Relaxed structures: Fm-3m Fe3Al(100) on I-42m Cu2CdSiTe4(001)

5 cells of Fe3Al(100) on 2 of Cu2CdSiTe4(001), with [031] along [110]; the film is strained by −4.9% and −4.9% in the plane and +5.4% along its normal. The learned potential PET-MAD placed the film on the substrate, for up to three pairs of terminations. DFT then relaxed up to 6 Å on each side of the interface, with the rest of the substrate held and the rest of the film rigid, and the same atoms of each slab alone.

The interface (20 Al, 8 Cd, 16 Cu, 60 Fe, 8 Si and 32 Te atoms), relaxed in r2SCAN+rVV10:
144
Lattice="6.1193 6.1193 0 -6.1193 6.1193 0 0 0 46.08" pbc="T T F"
Te -1.181 1.543 6.684
Te 1.202 4.6 6.681
Cu -3.065 6.151 6.677
Cu 3.054 6.152 6.677
Te -1.181 7.663 6.684
Te 1.202 10.719 6.681
Cd 3.054 3.055 8.221
Cd 3.054 9.174 8.221
Si -0.002 0.001 8.316
Si -0.002 6.121 8.316
Te -1.428 4.713 9.885
Te 4.691 4.713 9.885
Te -4.696 7.525 9.89
Te 1.423 7.525 9.89
Cu 0 3.06 11.239
Cu -3.06 6.119 11.239
Cu 3.06 6.119 11.239
Cu 0 9.179 11.239
Te -1.655 1.655 12.594
Te -4.465 4.465 12.594
Te 1.655 4.465 12.594
Te -1.655 7.774 12.594
Cd 0 0 14.185
Si -3.06 3.06 14.185
Si 3.06 3.06 14.185
Cd 0 6.119 14.185
Te 1.655 1.655 15.777
Te -1.655 4.465 15.777
Te 4.465 4.465 15.777
Te 1.655 7.774 15.777
Cu 0 3.06 17.133
Cu -3.06 6.119 17.133
Cu 3.06 6.119 17.133
Cu 0 9.179 17.133
Te -1.405 1.405 18.488
Te -4.714 4.714 18.488
Te 1.405 4.714 18.488
Te -1.405 7.524 18.488
Si 0 0 20.079
Cd -3.06 3.06 20.079
Cd 3.06 3.06 20.079
Si 0 6.119 20.079
Te 1.405 1.405 21.671
Te -1.405 4.714 21.671
Te 4.714 4.714 21.671
Te 1.405 7.524 21.671
Cu 0 3.06 23.026
Cu -3.06 6.119 23.026
Cu 3.06 6.119 23.026
Cu 0 9.179 23.026
Cd 0.039 0.178 24.227
Cd -0.161 5.81 24.243
Te 1.793 10.384 24.441
Te 1.962 4.127 24.501
Te -1.708 8.013 24.53
Te 4.143 8.093 24.5
Te 1.39 7.065 26.822
Cu -0.255 9.001 26.85
Te 4.652 5.114 26.858
Te -1.51 5.271 26.997
Te -4.732 6.906 26.984
Si 2.187 4.005 27.419
Si 3.783 8.151 27.434
Cu -0.077 3.025 27.62
Fe 2.986 6.064 28.724
Fe -0.719 0.906 28.774
Fe 0.578 5.14 28.776
Fe -0.744 7.34 28.805
Fe 0.561 10.901 28.762
Fe -3.142 6.076 28.912
Fe 1.687 8.63 28.854
Fe -1.892 9.62 28.864
Fe 1.949 2.312 28.983
Fe -2.121 3.73 28.974
Fe -0.086 3.014 30.383
Al 3.585 7.871 30.44
Al 2.364 4.279 30.463
Fe 4.794 5.422 30.519
Fe 1.163 6.727 30.536
Fe -3.817 4.245 30.593
Al -1.284 5.488 30.566
Al -5.008 6.649 30.556
Fe -2.485 7.897 30.616
Al -0.089 9.135 30.575
Fe -0.726 1.204 32.101
Fe 1.717 2.446 32.08
Fe -1.9 3.573 32.078
Fe 0.55 4.818 32.106
Fe -3.151 6.067 32.13
Fe 2.983 6.079 32.124
Fe 1.774 8.491 32.139
Fe -1.938 9.78 32.142
Fe -0.657 7.284 32.16
Fe 0.484 10.978 32.163
Al -0.088 3.012 33.747
Al -3.749 4.234 33.718
Fe 2.36 4.238 33.749
Fe -1.308 5.448 33.715
Fe -4.984 6.697 33.718
Al 1.149 6.668 33.749
Al -2.542 7.909 33.71
Fe -0.086 9.13 33.74
Al 4.802 5.476 33.756
Fe 3.589 7.907 33.757
Fe -0.698 1.176 35.346
Fe 1.75 2.4 35.346
Fe -1.922 3.624 35.346
Fe 0.526 4.848 35.346
Fe -3.145 6.072 35.346
Fe 2.974 6.072 35.346
Fe -0.698 7.296 35.346
Fe 1.75 8.519 35.346
Fe -1.922 9.743 35.346
Fe 0.526 10.967 35.346
Fe -0.086 3.012 36.862
Fe -3.757 4.236 36.862
Al 2.362 4.236 36.862
Al -1.31 5.46 36.862
Fe 4.81 5.46 36.862
Al -4.981 6.684 36.862
Fe 1.138 6.684 36.862
Fe -2.534 7.907 36.862
Al 3.586 7.907 36.862
Al -0.086 9.131 36.862
Fe -0.698 1.176 38.378
Fe 1.75 2.4 38.378
Fe -1.922 3.624 38.378
Fe 0.526 4.848 38.378
Fe -3.145 6.072 38.378
Fe 2.974 6.072 38.378
Fe -0.698 7.296 38.378
Fe 1.75 8.519 38.378
Fe -1.922 9.743 38.378
Fe 0.526 10.967 38.378
Al -0.086 3.012 39.894
Al -3.757 4.236 39.894
Fe 2.362 4.236 39.894
Fe -1.31 5.46 39.894
Al 4.81 5.46 39.894
Fe -4.981 6.684 39.894
Al 1.138 6.684 39.894
Al -2.534 7.907 39.894
Fe 3.586 7.907 39.894
Fe -0.086 9.131 39.894

The strained slab of Fm-3m Fe3Al(100) alone (20 Al and 60 Fe atoms), relaxed in r2SCAN+rVV10:
80
Lattice="6.1193 6.1193 0 -6.1193 6.1193 0 0 0 24" pbc="T T F"
Fe -0.691 1.224 6.335
Fe 1.787 2.382 6.334
Fe -1.884 3.606 6.334
Fe 0.533 4.895 6.335
Fe -3.138 6.119 6.335
Fe 3.011 6.054 6.334
Fe -0.661 7.277 6.334
Fe 1.757 8.567 6.335
Fe -1.914 9.79 6.335
Fe 0.563 10.949 6.333
Fe -0.069 3.023 7.956
Fe -3.741 4.247 7.955
Al 2.367 4.241 7.976
Al -1.304 5.465 7.976
Fe 4.826 5.471 7.955
Al -4.976 6.688 7.976
Fe 1.154 6.695 7.956
Fe -2.517 7.918 7.956
Al 3.591 7.912 7.976
Al -0.081 9.136 7.976
Fe -0.682 1.187 9.561
Fe 1.766 2.41 9.561
Fe -1.906 3.634 9.561
Fe 0.542 4.859 9.561
Fe -3.13 6.083 9.561
Fe 2.99 6.082 9.561
Fe -0.682 7.305 9.561
Fe 1.766 8.53 9.561
Fe -1.906 9.754 9.561
Fe 0.542 10.977 9.561
Al -0.069 3.023 11.154
Al -3.741 4.247 11.154
Fe 2.378 4.246 11.162
Fe -1.294 5.47 11.162
Al 4.826 5.471 11.154
Fe -4.965 6.694 11.162
Al 1.155 6.694 11.154
Al -2.517 7.918 11.154
Fe 3.602 7.918 11.162
Fe -0.07 9.142 11.162
Fe -0.681 1.187 12.758
Fe 1.766 2.411 12.758
Fe -1.905 3.634 12.758
Fe 0.542 4.858 12.758
Fe -3.129 6.082 12.758
Fe 2.99 6.082 12.758
Fe -0.682 7.306 12.758
Fe 1.766 8.53 12.758
Fe -1.905 9.754 12.758
Fe 0.542 10.978 12.758
Fe -0.07 3.022 14.274
Fe -3.741 4.246 14.274
Al 2.378 4.246 14.274
Al -1.293 5.47 14.274
Fe 4.826 5.47 14.274
Al -4.965 6.694 14.274
Fe 1.154 6.694 14.274
Fe -2.517 7.918 14.274
Al 3.602 7.918 14.274
Al -0.07 9.142 14.274
Fe -0.681 1.187 15.79
Fe 1.766 2.411 15.79
Fe -1.905 3.634 15.79
Fe 0.542 4.858 15.79
Fe -3.129 6.082 15.79
Fe 2.99 6.082 15.79
Fe -0.682 7.306 15.79
Fe 1.766 8.53 15.79
Fe -1.905 9.754 15.79
Fe 0.542 10.978 15.79
Al -0.07 3.022 17.306
Al -3.741 4.246 17.306
Fe 2.378 4.246 17.306
Fe -1.293 5.47 17.306
Al 4.826 5.47 17.306
Fe -4.965 6.694 17.306
Al 1.154 6.694 17.306
Al -2.517 7.918 17.306
Fe 3.602 7.918 17.306
Fe -0.07 9.142 17.306
